Relaxed structures: In0.4375Ga0.5625As/Al0.125Ga0.875As0.625Sb0.375 on InP(001)

Each layer is strained to the substrate's lattice, and an alloy is one quasirandom cell.

A superlattice of the two layers (Al2As41Ga36In10Sb7), relaxed in r2SCAN:
96
Lattice="8.3226 0 0 0 8.3226 0 0 0 34.7046" pbc="T T T"
Ga 4.171 4.098 0.73
In 8.304 4.17 0.686
In 8.306 8.313 0.693
Ga 4.171 0.061 0.771
As 2.172 4.228 2.145
As 6.162 0.021 2.246
As 6.141 4.141 2.209
As 2.154 8.255 2.183
Ga 6.197 2.1 3.637
Ga 2.135 6.224 3.585
Ga 6.188 6.225 3.583
In 2.106 2.098 3.671
As 8.318 6.157 4.899
As 4.166 6.24 5.032
As 8.199 2.174 5.059
As 4.27 2.078 5.162
Ga 8.277 4.213 6.441
Ga 4.191 4.198 6.459
Ga 4.201 8.282 6.469
In 8.284 8.279 6.469
As 2.084 4.169 7.768
As 2.192 0 7.862
As 6.221 4.273 7.886
As 6.13 8.218 7.98
In 2.15 2.11 9.408
In 6.184 2.108 9.412
In 2.141 6.219 9.407
Ga 6.183 6.222 9.406
As 8.215 6.239 10.769
As 0.006 2.084 10.889
As 4.273 6.22 10.982
As 4.169 2.099 11.106
Ga 4.206 4.201 12.444
In 8.28 4.202 12.401
Ga 4.205 8.281 12.414
In 8.28 8.281 12.394
As 2.17 4.284 13.821
As 2.175 8.199 13.807
As 6.148 8.318 13.948
As 6.154 4.166 13.962
In 2.127 2.078 15.242
Ga 6.189 2.078 15.328
Ga 2.119 6.244 15.301
Ga 6.207 6.244 15.337
As 8.25 2.078 16.687
As 0.012 6.245 16.664
As 4.151 6.243 16.743
As 4.227 2.08 16.811
Ga 8.316 4.154 18.05
Ga 8.317 0.01 18.052
Ga 4.165 4.179 18.137
Ga 4.164 8.306 18.135
As 2.052 0.011 19.475
As 2.052 4.152 19.477
As 6.27 4.168 19.458
As 6.269 8.317 19.453
Ga 6.257 2.076 20.825
Ga 1.987 6.245 20.842
Ga 6.322 6.247 20.803
Ga 2.068 2.079 20.888
As 4.202 2.08 22.242
As 8.287 2.078 22.252
Sb 4.183 6.244 22.309
As 8.287 6.242 22.269
Ga 8.242 0.007 23.641
Al 8.226 4.151 23.632
Ga 4.262 0.123 23.746
Al 4.276 4.025 23.754
Sb 2.054 0.043 25.181
As 6.288 0.035 25.161
Sb 2.049 4.115 25.175
As 6.292 4.122 25.168
Ga 6.257 6.244 26.516
Ga 6.35 2.076 26.624
Ga 2.081 6.238 26.677
Ga 1.953 2.083 26.802
Sb 4.191 2.079 28.164
As 8.273 2.081 28.202
Sb 4.206 6.241 28.169
Sb 8.289 6.242 28.19
Ga 4.184 0.008 29.743
Ga 8.298 0.105 29.68
Ga 8.297 4.057 29.685
Ga 4.185 4.151 29.744
As 2.07 0.035 31.068
As 6.253 0.042 31.107
As 2.072 4.126 31.073
As 6.251 4.12 31.114
Ga 2.009 6.245 32.401
Ga 6.317 6.246 32.402
Ga 2.114 2.077 32.52
Ga 6.207 2.077 32.553
As 0.006 2.078 33.831
As 8.317 6.244 33.794
Sb 4.174 6.251 33.922
As 4.153 2.071 34.003
